Relaxed structures from a DFT study of the aqueous cleavage of the Si-O bond of Si(OH)3-OH by HF; 1 further explicit water

They can include metastable forms and fragments. Learned potentials proposed many of the starting structures.

The reactants' complex (1 F, 7 H, 5 O and 1 Si atoms, singlet), relaxed in B3LYP-D4 in a continuum of water:
14
pbc="F F F"
O 1.448 -0.133 0.758
Si 0.867 1.044 -0.198
O 0.404 2.397 0.595
O 2.053 1.611 -1.162
O -0.387 0.378 -1.039
F -0.196 -2.078 1.746
O -1.643 -1.888 -0.175
H 0.866 -0.81 1.167
H -0.305 2.338 1.252
H 2.513 0.993 -1.75
H -0.902 0.943 -1.637
H -0.856 -2.039 0.963
H -2.567 -1.704 0.06
H -1.295 -1.053 -0.579

The products' complex (1 F, 7 H, 5 O and 1 Si atoms, singlet), relaxed in B3LYP-D4 in a continuum of water:
14
pbc="F F F"
O -1.975 0.43 2.531
Si -0.79 -0.037 1.519
O 0.306 1.133 1.317
O -1.408 -0.62 0.141
O 1.857 1.008 -0.836
F -0.108 -1.257 2.33
O 0.18 -0.847 -2.046
H -2.536 1.183 2.29
H 0.926 1.104 0.53
H -0.844 -0.72 -0.669
H 2.727 0.62 -0.653
H 0.52 -1.743 -2.201
H 1.378 0.33 -1.366
H -0.233 -0.584 -2.885

An intermediate (1 F, 7 H, 5 O and 1 Si atoms, singlet), relaxed in B3LYP-D4 in a continuum of water:
14
pbc="F F F"
O 2.116 -0.153 -1.042
Si 1.022 0.109 0.181
O 0.267 1.59 0.271
O 0.392 -1.163 1.044
O -0.292 -0.375 -1.13
F 2.203 0.486 1.341
O -2.775 -0.332 -0.334
H 3.034 0.033 -0.795
H 0.676 2.201 0.902
H 0.793 -1.281 1.917
H -0.246 0.119 -1.965
H -3.036 -1.186 0.047
H -2.898 0.308 0.386
H -1.256 -0.356 -0.822

An intermediate (1 F, 7 H, 5 O and 1 Si atoms, singlet), relaxed in B3LYP-D4 in a continuum of water:
14
pbc="F F F"
O 0.264 0.464 1.109
Si -0.937 -0.447 -0.077
O 0.285 -1.545 -0.339
O -1.892 -0.622 1.273
O -0.923 0.981 -0.926
F -2.037 -1.213 -1.12
O 2.51 1.27 0.06
H 1.136 0.777 0.701
H 0.484 -0.016 1.924
H -2.708 -1.119 1.117
H -1.451 0.958 -1.738
H 0.052 -2.254 -0.957
H 2.402 2.116 -0.404
H 2.815 0.651 -0.623
